Relaxed structures from a DFT study of the fcc Cu(001) / Si-terminated C11b MoSi2(001) junction

They can include metastable forms and reference structures, such as a clean host or a free molecule. Learned potentials proposed many of the starting structures, and made any amorphous part.

The stack (Cu55Mo15Si25), relaxed in r2SCAN under constraints:
95
Lattice="7.1554 0 0 0 7.1554 0 0 0 35" pbc="T T F"
Cu 1.789 0 6.5
Cu 5.367 0 6.5
Cu 0 1.789 6.5
Cu 3.578 1.789 6.5
Cu 1.789 3.578 6.5
Cu 5.367 3.578 6.5
Cu 0 5.367 6.5
Cu 3.578 5.367 6.5
Cu 0 0 8.286
Cu 3.578 0 8.286
Cu 1.789 1.789 8.286
Cu 5.367 1.789 8.286
Cu 0 3.578 8.286
Cu 3.578 3.578 8.286
Cu 1.789 5.367 8.286
Cu 5.367 5.367 8.286
Cu 1.789 0 10.073
Cu 5.367 0 10.073
Cu 0 1.789 10.073
Cu 3.578 1.789 10.073
Cu 1.789 3.578 10.073
Cu 5.367 3.578 10.073
Cu 0 5.367 10.073
Cu 3.578 5.367 10.073
Cu 7.141 0.002 11.856
Cu 1.788 1.778 11.855
Cu 5.364 1.775 11.856
Cu 3.587 3.577 11.856
Cu 7.146 3.579 11.856
Cu 1.79 5.377 11.855
Cu 5.369 5.381 11.856
Cu 3.592 7.154 11.856
Cu 1.789 0 13.62
Cu 3.606 1.75 13.636
Cu 7.115 1.761 13.637
Cu 1.789 3.578 13.581
Cu 5.367 3.578 13.622
Cu 3.618 5.395 13.636
Cu 7.127 5.405 13.636
Cu 5.366 0 13.737
Cu 1.784 1.769 15.308
Cu 3.593 3.573 15.308
Cu 7.14 3.583 15.308
Cu 1.794 5.387 15.307
Cu 7.151 0.017 15.567
Cu 5.35 1.785 15.567
Cu 5.383 5.37 15.566
Cu 3.582 7.138 15.567
Cu 1.789 0.001 17.309
Cu 3.119 2.226 17.276
Cu 0.441 2.252 17.278
Cu 5.366 3.578 17.31
Cu 0.458 4.932 17.275
Cu 3.137 4.905 17.277
Cu 5.367 7.154 17.363
Si 0.163 0.61 18.825
Si 4.755 1.953 18.828
Si 1.788 3.579 18.794
Si 5.978 5.203 18.829
Si 3.415 6.546 18.825
Mo 2.499 1.424 20.034
Mo 6.79 2.867 20.035
Mo 3.942 4.289 20.035
Mo 1.078 5.732 20.034
Mo 5.366 0 20.181
Si 1.789 3.578 21.331
Si 0.382 0.743 21.361
Si 4.623 2.172 21.361
Si 6.109 4.984 21.362
Si 3.195 6.413 21.361
Si 5.366 0 22.711
Si 2.513 1.432 22.664
Si 6.798 2.853 22.664
Si 3.935 4.302 22.664
Si 1.065 5.724 22.664
Mo 0.365 0.717 23.969
Mo 4.649 2.153 23.969
Mo 1.789 3.578 23.96
Mo 6.084 5.002 23.969
Mo 3.213 6.438 23.969
Si 5.367 0 25.269
Si 2.505 1.431 25.269
Si 6.798 2.862 25.269
Si 3.936 4.293 25.269
Si 1.073 5.724 25.269
Si 0.358 0.716 26.603
Si 4.651 2.147 26.603
Si 1.789 3.578 26.603
Si 6.082 5.009 26.603
Si 3.22 6.44 26.603
Mo 5.367 0 27.891
Mo 2.505 1.431 27.891
Mo 6.798 2.862 27.891
Mo 3.936 4.293 27.891
Mo 1.073 5.724 27.891

The stack (Cu56Mo15Si25), relaxed in r2SCAN under constraints:
96
Lattice="7.1554 0 0 0 7.1554 0 0 0 35" pbc="T T F"
Cu 1.789 0 6.5
Cu 5.367 0 6.5
Cu 0 1.789 6.5
Cu 3.578 1.789 6.5
Cu 1.789 3.578 6.5
Cu 5.367 3.578 6.5
Cu 0 5.367 6.5
Cu 3.578 5.367 6.5
Cu 0 0 8.286
Cu 3.578 0 8.286
Cu 1.789 1.789 8.286
Cu 5.367 1.789 8.286
Cu 0 3.578 8.286
Cu 3.578 3.578 8.286
Cu 1.789 5.367 8.286
Cu 5.367 5.367 8.286
Cu 1.789 0 10.073
Cu 5.367 0 10.073
Cu 0 1.789 10.073
Cu 3.578 1.789 10.073
Cu 1.789 3.578 10.073
Cu 5.367 3.578 10.073
Cu 0 5.367 10.073
Cu 3.578 5.367 10.073
Cu 1.789 1.789 11.856
Cu 5.367 1.789 11.861
Cu 0.001 3.579 11.854
Cu 3.576 3.579 11.854
Cu 1.789 5.367 11.854
Cu 5.367 5.367 11.856
Cu 0.002 7.154 11.854
Cu 3.577 7.154 11.854
Cu 0.011 1.792 13.629
Cu 3.567 1.786 13.629
Cu 1.786 3.586 13.646
Cu 5.362 3.588 13.629
Cu 0.006 5.368 13.647
Cu 3.571 5.365 13.647
Cu 1.791 7.147 13.646
Cu 5.371 7.145 13.629
Cu 3.602 0.016 15.354
Cu 7.141 0.025 15.356
Cu 3.591 3.553 15.356
Cu 7.132 3.562 15.354
Cu 1.789 1.788 15.533
Cu 5.367 1.789 15.468
Cu 1.789 5.367 15.543
Cu 5.367 5.366 15.531
Cu 5.112 0.013 17.3
Cu 7.139 1.534 17.302
Cu 3.595 2.045 17.302
Cu 5.623 3.566 17.301
Cu 1.077 3.753 17.457
Cu 3.403 4.653 17.463
Cu 0.178 6.083 17.464
Cu 2.504 6.981 17.458
Si 5.368 1.79 18.967
Si 1.054 0.453 19.078
Si 2.526 3.128 19.078
Si 6.707 4.628 19.079
Si 4.028 6.107 19.079
Mo 1.79 5.368 20.211
Mo 3.232 1.071 20.259
Mo 0.348 2.51 20.259
Mo 4.648 3.926 20.259
Mo 6.088 6.81 20.259
Si 1.089 0.35 21.565
Si 5.368 1.79 21.554
Si 2.492 3.23 21.565
Si 6.807 4.666 21.565
Si 3.929 6.07 21.565
Si 3.227 1.078 22.867
Si 0.354 2.502 22.867
Si 4.656 3.931 22.866
Si 1.791 5.368 22.855
Si 6.081 6.804 22.866
Mo 1.077 0.357 24.154
Mo 5.368 1.79 24.159
Mo 2.505 3.223 24.154
Mo 6.802 4.654 24.154
Mo 3.935 6.081 24.154
Si 3.222 1.074 25.462
Si 0.36 2.505 25.462
Si 4.653 3.937 25.462
Si 1.791 5.368 25.462
Si 6.084 6.799 25.462
Si 1.075 0.359 26.796
Si 5.368 1.79 26.796
Si 2.506 3.221 26.796
Si 6.799 4.652 26.796
Si 3.937 6.083 26.796
Mo 3.222 1.074 28.084
Mo 0.36 2.505 28.084
Mo 4.653 3.937 28.084
Mo 1.791 5.368 28.084
Mo 6.084 6.799 28.084

The stack (Cu56Mo15Si25), relaxed in r2SCAN under constraints:
96
Lattice="7.1554 0 0 0 7.1554 0 0 0 35" pbc="T T F"
Cu 1.789 0 6.5
Cu 5.367 0 6.5
Cu 0 1.789 6.5
Cu 3.578 1.789 6.5
Cu 1.789 3.578 6.5
Cu 5.367 3.578 6.5
Cu 0 5.367 6.5
Cu 3.578 5.367 6.5
Cu 0 0 8.286
Cu 3.578 0 8.286
Cu 1.789 1.789 8.286
Cu 5.367 1.789 8.286
Cu 0 3.578 8.286
Cu 3.578 3.578 8.286
Cu 1.789 5.367 8.286
Cu 5.367 5.367 8.286
Cu 1.789 0 10.073
Cu 5.367 0 10.073
Cu 0 1.789 10.073
Cu 3.578 1.789 10.073
Cu 1.789 3.578 10.073
Cu 5.367 3.578 10.073
Cu 0 5.367 10.073
Cu 3.578 5.367 10.073
Cu 0 0 11.86
Cu 3.578 -0.001 11.854
Cu 1.789 1.79 11.853
Cu 5.366 1.79 11.854
Cu 0 3.577 11.856
Cu 3.577 3.578 11.854
Cu 1.79 5.365 11.853
Cu 5.365 5.365 11.853
Cu 1.8 0.002 13.628
Cu 3.575 1.796 13.641
Cu 7.153 1.799 13.631
Cu 1.795 3.58 13.648
Cu 5.36 3.577 13.644
Cu 0.004 5.356 13.626
Cu 3.58 5.358 13.646
Cu 5.356 7.15 13.627
Cu 5.371 1.761 15.35
Cu 1.777 1.774 15.354
Cu 1.766 5.388 15.357
Cu 5.398 5.384 15.356
Cu 0.005 0.008 15.467
Cu 3.581 3.588 15.541
Cu 7.144 3.567 15.532
Cu 3.58 7.146 15.528
Cu 5.393 0.256 17.295
Cu 0.276 1.77 17.302
Cu 6.919 5.379 17.297
Cu 1.786 6.91 17.299
Cu 2.886 1.979 17.456
Cu 5.225 2.873 17.452
Cu 1.994 4.313 17.473
Cu 4.316 5.193 17.469
Si 0.016 0.007 18.965
Si 4.34 1.353 19.074
Si 1.357 2.85 19.076
Si 5.837 4.325 19.081
Si 2.863 5.837 19.079
Mo 3.599 3.591 20.21
Mo 2.157 0.733 20.259
Mo 6.455 2.147 20.261
Mo 0.74 5.032 20.258
Mo 5.04 6.449 20.261
Si 0.022 0.013 21.553
Si 4.299 1.452 21.563
Si 1.46 2.889 21.564
Si 5.737 4.292 21.565
Si 2.896 5.728 21.564
Si 2.162 0.725 22.867
Si 6.464 2.154 22.867
Si 3.598 3.591 22.856
Si 0.733 5.027 22.867
Si 5.035 6.457 22.867
Mo 0.021 0.013 24.159
Mo 4.312 1.446 24.153
Mo 1.455 2.876 24.153
Mo 5.742 4.304 24.152
Mo 2.886 5.736 24.153
Si 2.167 0.729 25.462
Si 6.461 2.16 25.462
Si 3.598 3.591 25.462
Si 0.736 5.022 25.462
Si 5.029 6.453 25.462
Si 0.021 0.013 26.796
Si 4.314 1.444 26.796
Si 1.452 2.875 26.796
Si 5.745 4.306 26.796
Si 2.883 5.737 26.796
Mo 2.167 0.729 28.084
Mo 6.461 2.16 28.084
Mo 3.598 3.591 28.084
Mo 0.736 5.022 28.084
Mo 5.029 6.453 28.084

The stack (Cu54Mo15Si25), relaxed in r2SCAN under constraints:
94
Lattice="7.1554 0 0 0 7.1554 0 0 0 35" pbc="T T F"
Cu 1.789 0 6.5
Cu 5.367 0 6.5
Cu 0 1.789 6.5
Cu 3.578 1.789 6.5
Cu 1.789 3.578 6.5
Cu 5.367 3.578 6.5
Cu 0 5.367 6.5
Cu 3.578 5.367 6.5
Cu 0 0 8.286
Cu 3.578 0 8.286
Cu 1.789 1.789 8.286
Cu 5.367 1.789 8.286
Cu 0 3.578 8.286
Cu 3.578 3.578 8.286
Cu 1.789 5.367 8.286
Cu 5.367 5.367 8.286
Cu 1.789 0 10.073
Cu 5.367 0 10.073
Cu 0 1.789 10.073
Cu 3.578 1.789 10.073
Cu 1.789 3.578 10.073
Cu 5.367 3.578 10.073
Cu 0 5.367 10.073
Cu 3.578 5.367 10.073
Cu 3.559 0.002 11.853
Cu 1.786 1.771 11.852
Cu 5.365 1.779 11.859
Cu 0.009 3.576 11.861
Cu 3.569 3.579 11.861
Cu 1.792 5.384 11.852
Cu 5.368 5.376 11.859
Cu 0.019 7.153 11.853
Cu 5.367 0 13.603
Cu 0.037 1.739 13.644
Cu 3.527 1.751 13.644
Cu 1.789 3.578 13.605
Cu 5.367 3.578 13.58
Cu 0.051 5.404 13.644
Cu 3.541 5.417 13.644
Cu 1.789 0 13.763
Cu 5.363 1.762 15.289
Cu 0.022 3.574 15.289
Cu 3.556 3.582 15.289
Cu 5.371 5.393 15.289
Cu 3.563 0.023 15.588
Cu 1.766 1.777 15.588
Cu 1.812 5.378 15.588
Cu 0.015 7.133 15.589
Cu 4.019 2.249 17.243
Cu 6.7 2.224 17.24
Cu 4.035 4.93 17.241
Cu 6.716 4.908 17.242
Cu 5.367 0 17.288
Cu 1.79 3.578 17.289
Si 3.683 0.575 18.724
Si 1.216 1.894 18.725
Si 5.368 3.578 18.741
Si 2.364 5.262 18.725
Si 7.052 6.582 18.724
Mo 6.077 1.422 19.959
Mo 3.211 2.869 19.961
Mo 0.369 4.288 19.961
Mo 4.658 5.735 19.959
Mo 1.79 0.001 20.131
Si 3.967 0.75 21.277
Si 1.04 2.178 21.277
Si 5.367 3.578 21.256
Si 2.539 4.979 21.278
Si 6.768 6.406 21.277
Si 1.79 0.001 22.643
Si 6.094 1.43 22.586
Si 3.22 2.852 22.586
Si 0.36 4.304 22.586
Si 4.642 5.726 22.586
Mo 3.944 0.718 23.895
Mo 1.072 2.155 23.895
Mo 5.368 3.578 23.885
Mo 2.508 5.002 23.895
Mo 6.791 6.438 23.895
Si 1.79 0.001 25.194
Si 6.083 1.432 25.194
Si 3.221 2.863 25.194
Si 0.359 4.294 25.194
Si 4.652 5.725 25.194
Si 3.937 0.716 26.528
Si 1.075 2.147 26.528
Si 5.368 3.578 26.528
Si 2.506 5.009 26.528
Si 6.799 6.44 26.528
Mo 1.79 0.001 27.816
Mo 6.083 1.432 27.816
Mo 3.221 2.863 27.816
Mo 0.359 4.294 27.816
Mo 4.652 5.725 27.816

The stack (Cu54Mo15Si25), relaxed in r2SCAN under constraints:
94
Lattice="7.1554 0 0 0 7.1554 0 0 0 35" pbc="T T F"
Cu 1.789 0 6.5
Cu 5.367 0 6.5
Cu 0 1.789 6.5
Cu 3.578 1.789 6.5
Cu 1.789 3.578 6.5
Cu 5.367 3.578 6.5
Cu 0 5.367 6.5
Cu 3.578 5.367 6.5
Cu 0 0 8.286
Cu 3.578 0 8.286
Cu 1.789 1.789 8.286
Cu 5.367 1.789 8.286
Cu 0 3.578 8.286
Cu 3.578 3.578 8.286
Cu 1.789 5.367 8.286
Cu 5.367 5.367 8.286
Cu 1.789 0 10.073
Cu 5.367 0 10.073
Cu 0 1.789 10.073
Cu 3.578 1.789 10.073
Cu 1.789 3.578 10.073
Cu 5.367 3.578 10.073
Cu 0 5.367 10.073
Cu 3.578 5.367 10.073
Cu 7.146 3.58 11.848
Cu 1.786 5.374 11.846
Cu 7.143 0.004 11.859
Cu 1.787 1.781 11.862
Cu 5.369 1.779 11.857
Cu 3.586 3.575 11.864
Cu 5.37 5.377 11.856
Cu 3.59 7.151 11.853
Cu 3.611 1.747 13.621
Cu 7.119 1.783 13.638
Cu 1.771 3.591 13.593
Cu 5.383 3.582 13.636
Cu 3.603 5.387 13.628
Cu 7.131 5.397 13.643
Cu 1.788 7.143 13.62
Cu 5.373 7.146 13.719
Cu 1.794 1.774 15.285
Cu 3.581 3.563 15.286
Cu 1.763 5.381 15.348
Cu 0.001 3.626 15.381
Cu 0.014 0.02 15.519
Cu 5.358 1.775 15.537
Cu 5.372 5.347 15.54
Cu 3.597 7.128 15.526
Cu 0.376 2.109 17.198
Cu 3.139 2.197 17.242
Cu 1.862 7.099 17.24
Cu 5.371 3.53 17.263
Cu 3.087 4.804 17.268
Cu 5.421 7.092 17.29
Si 6.214 5.115 18.609
Si 0.243 0.476 18.746
Si 4.815 1.841 18.738
Si 1.755 3.454 18.679
Si 3.49 6.45 18.737
Mo 6.856 2.741 19.939
Mo 4.022 4.165 19.921
Mo 1.17 5.61 19.931
Mo 2.567 1.301 19.956
Mo 5.444 7.025 20.079
Si 1.879 3.46 21.222
Si 6.168 4.858 21.234
Si 0.453 0.622 21.267
Si 4.695 2.041 21.262
Si 3.29 6.29 21.262
Si 2.585 1.306 22.566
Si 6.876 2.736 22.561
Si 4.014 4.176 22.557
Si 1.136 5.595 22.559
Si 5.446 7.028 22.607
Mo 0.439 0.592 23.869
Mo 4.726 2.028 23.868
Mo 1.866 3.454 23.859
Mo 6.16 4.878 23.867
Mo 3.289 6.312 23.866
Si 2.581 1.306 25.169
Si 6.874 2.737 25.169
Si 4.012 4.168 25.169
Si 1.15 5.599 25.169
Si 5.443 7.03 25.169
Si 0.434 0.59 26.502
Si 4.727 2.021 26.502
Si 1.865 3.452 26.502
Si 6.159 4.883 26.502
Si 3.296 6.315 26.502
Mo 2.581 1.306 27.79
Mo 6.874 2.737 27.79
Mo 4.012 4.168 27.79
Mo 1.15 5.599 27.79
Mo 5.443 7.03 27.79

The stack (Cu55Mo15Si25, net moment 6.9 μB), relaxed in r2SCAN under constraints:
95
Lattice="7.1554 0 0 0 7.1554 0 0 0 35" pbc="T T F"
Cu 1.789 0 6.5
Cu 5.367 0 6.5
Cu 0 1.789 6.5
Cu 3.578 1.789 6.5
Cu 1.789 3.578 6.5
Cu 5.367 3.578 6.5
Cu 0 5.367 6.5
Cu 3.578 5.367 6.5
Cu 0 0 8.286
Cu 3.578 0 8.286
Cu 1.789 1.789 8.286
Cu 5.367 1.789 8.286
Cu 0 3.578 8.286
Cu 3.578 3.578 8.286
Cu 1.789 5.367 8.286
Cu 5.367 5.367 8.286
Cu 1.789 0 10.073
Cu 5.367 0 10.073
Cu 0 1.789 10.073
Cu 3.578 1.789 10.073
Cu 1.789 3.578 10.073
Cu 5.367 3.578 10.073
Cu 0 5.367 10.073
Cu 3.578 5.367 10.073
Cu 7.141 0.002 11.855
Cu 1.788 1.778 11.854
Cu 5.364 1.775 11.856
Cu 3.587 3.577 11.856
Cu 7.146 3.579 11.856
Cu 1.79 5.377 11.854
Cu 5.369 5.381 11.856
Cu 3.592 7.154 11.855
Cu 1.789 0 13.619
Cu 3.605 1.75 13.635
Cu 7.115 1.761 13.636
Cu 1.789 3.578 13.579
Cu 5.366 3.578 13.621
Cu 3.618 5.394 13.636
Cu 7.127 5.406 13.635
Cu 5.366 0 13.736
Cu 1.782 1.77 15.306
Cu 3.592 3.572 15.306
Cu 7.141 3.584 15.306
Cu 1.795 5.386 15.306
Cu 7.151 0.018 15.566
Cu 5.349 1.786 15.564
Cu 5.383 5.37 15.566
Cu 3.581 7.138 15.565
Cu 1.788 0 17.306
Cu 3.119 2.219 17.274
Cu 0.436 2.252 17.277
Cu 5.366 3.577 17.308
Cu 0.46 4.935 17.276
Cu 3.142 4.903 17.278
Cu 5.366 0.002 17.361
Si 0.162 0.607 18.821
Si 4.756 1.953 18.825
Si 1.789 3.577 18.791
Si 5.974 5.205 18.823
Si 3.415 6.549 18.821
Mo 2.502 1.425 20.042
Mo 6.791 2.865 20.043
Mo 3.941 4.292 20.043
Mo 1.075 5.731 20.042
Mo 5.366 0.001 20.185
Si 1.788 3.578 21.327
Si 0.383 0.743 21.357
Si 4.623 2.174 21.358
Si 6.11 4.983 21.358
Si 3.194 6.413 21.357
Si 5.367 0 22.71
Si 2.513 1.432 22.663
Si 6.798 2.853 22.663
Si 3.935 4.303 22.663
Si 1.065 5.724 22.663
Mo 0.365 0.717 23.976
Mo 4.649 2.154 23.976
Mo 1.789 3.578 23.966
Mo 6.084 5.002 23.976
Mo 3.213 6.438 23.976
Si 5.367 0 25.269
Si 2.505 1.431 25.269
Si 6.798 2.862 25.269
Si 3.936 4.293 25.269
Si 1.073 5.724 25.269
Si 0.358 0.716 26.603
Si 4.651 2.147 26.603
Si 1.789 3.578 26.603
Si 6.082 5.009 26.603
Si 3.22 6.44 26.603
Mo 5.367 0 27.891
Mo 2.505 1.431 27.891
Mo 6.798 2.862 27.891
Mo 3.936 4.293 27.891
Mo 1.073 5.724 27.891

One of the parted halves (Cu56), relaxed in r2SCAN with the first 24 atoms held:
56
Lattice="7.1554 0 0 0 7.1554 0 0 0 35" pbc="T T F"
Cu 1.789 0 6.5
Cu 5.367 0 6.5
Cu 0 1.789 6.5
Cu 3.578 1.789 6.5
Cu 1.789 3.578 6.5
Cu 5.367 3.578 6.5
Cu 0 5.367 6.5
Cu 3.578 5.367 6.5
Cu 0 0 8.286
Cu 3.578 0 8.286
Cu 1.789 1.789 8.286
Cu 5.367 1.789 8.286
Cu 0 3.578 8.286
Cu 3.578 3.578 8.286
Cu 1.789 5.367 8.286
Cu 5.367 5.367 8.286
Cu 1.789 0 10.073
Cu 5.367 0 10.073
Cu 0 1.789 10.073
Cu 3.578 1.789 10.073
Cu 1.789 3.578 10.073
Cu 5.367 3.578 10.073
Cu 0 5.367 10.073
Cu 3.578 5.367 10.073
Cu 0 0 11.857
Cu 3.578 0 11.857
Cu 1.788 1.789 11.857
Cu 5.366 1.789 11.856
Cu 3.577 3.578 11.857
Cu 7.155 3.578 11.857
Cu 1.788 5.367 11.857
Cu 5.366 5.367 11.857
Cu 1.789 0.001 13.64
Cu 5.366 0.001 13.64
Cu 0 1.789 13.64
Cu 3.577 1.789 13.64
Cu 1.787 3.578 13.64
Cu 5.365 3.578 13.64
Cu -0.001 5.367 13.64
Cu 3.577 5.367 13.64
Cu 0 0.001 15.437
Cu 3.578 0.001 15.437
Cu 1.788 1.789 15.438
Cu 5.366 1.789 15.437
Cu 3.577 3.578 15.437
Cu 7.154 3.577 15.437
Cu 1.788 5.367 15.436
Cu 5.366 5.367 15.436
Cu 5.365 0.001 17.17
Cu 0 1.788 17.172
Cu 3.577 1.79 17.169
Cu 1.789 3.58 17.169
Cu 5.367 3.577 17.169
Cu 3.577 5.366 17.169
Cu 7.152 5.367 17.168
Cu 1.788 7.154 17.17

One of the parted halves (Mo15Si25), relaxed in r2SCAN with the first 15 atoms held:
40
Lattice="7.1554 0 0 0 7.1554 0 0 0 35" pbc="T T F"
Si 5.367 0 25.269
Si 2.505 1.431 25.269
Si 6.798 2.862 25.269
Si 3.936 4.293 25.269
Si 1.073 5.724 25.269
Si 0.358 0.716 26.603
Si 4.651 2.147 26.603
Si 1.789 3.578 26.603
Si 6.082 5.009 26.603
Si 3.22 6.44 26.603
Mo 5.367 0 27.891
Mo 2.505 1.431 27.891
Mo 6.798 2.862 27.891
Mo 3.936 4.293 27.891
Mo 1.073 5.724 27.891
Si 0.356 0.717 18.879
Si 4.649 2.148 18.879
Si 1.788 3.58 18.878
Si 6.081 5.01 18.879
Si 3.218 6.441 18.878
Mo 5.365 0.001 20.079
Mo 2.503 1.432 20.079
Mo 6.796 2.864 20.078
Mo 3.934 4.294 20.078
Mo 1.072 5.726 20.079
Si 0.357 0.717 21.374
Si 4.65 2.147 21.374
Si 1.788 3.578 21.374
Si 6.081 5.01 21.374
Si 3.219 6.441 21.374
Si 5.366 0.001 22.668
Si 2.504 1.432 22.668
Si 6.797 2.863 22.668
Si 3.935 4.294 22.668
Si 1.073 5.725 22.668
Mo 0.358 0.716 23.966
Mo 4.651 2.147 23.966
Mo 1.789 3.578 23.966
Mo 6.082 5.009 23.966
Mo 3.22 6.44 23.967

One of the parted halves (Mo15Si25, net moment 7 μB), relaxed in r2SCAN with the first 15 atoms held:
40
Lattice="7.1554 0 0 0 7.1554 0 0 0 35" pbc="T T F"
Si 5.367 0 25.269
Si 2.505 1.431 25.269
Si 6.798 2.862 25.269
Si 3.936 4.293 25.269
Si 1.073 5.724 25.269
Si 0.358 0.716 26.603
Si 4.651 2.147 26.603
Si 1.789 3.578 26.603
Si 6.082 5.009 26.603
Si 3.22 6.44 26.603
Mo 5.367 0 27.891
Mo 2.505 1.431 27.891
Mo 6.798 2.862 27.891
Mo 3.936 4.293 27.891
Mo 1.073 5.724 27.891
Si 0.362 0.714 18.875
Si 4.654 2.144 18.877
Si 1.792 3.576 18.876
Si 6.084 5.008 18.877
Si 3.223 6.439 18.875
Mo 2.507 1.429 20.09
Mo 6.801 2.861 20.089
Mo 3.938 4.292 20.089
Mo 1.076 5.723 20.088
Mo 5.369 7.154 20.088
Si 0.36 0.714 21.371
Si 4.653 2.146 21.372
Si 1.791 3.577 21.371
Si 6.084 5.007 21.371
Si 3.222 6.439 21.371
Si 5.367 0 22.667
Si 2.506 1.431 22.668
Si 6.799 2.862 22.668
Si 3.936 4.293 22.669
Si 1.074 5.724 22.667
Mo 0.359 0.716 23.974
Mo 4.651 2.147 23.975
Mo 1.789 3.578 23.974
Mo 6.082 5.009 23.974
Mo 3.22 6.44 23.974
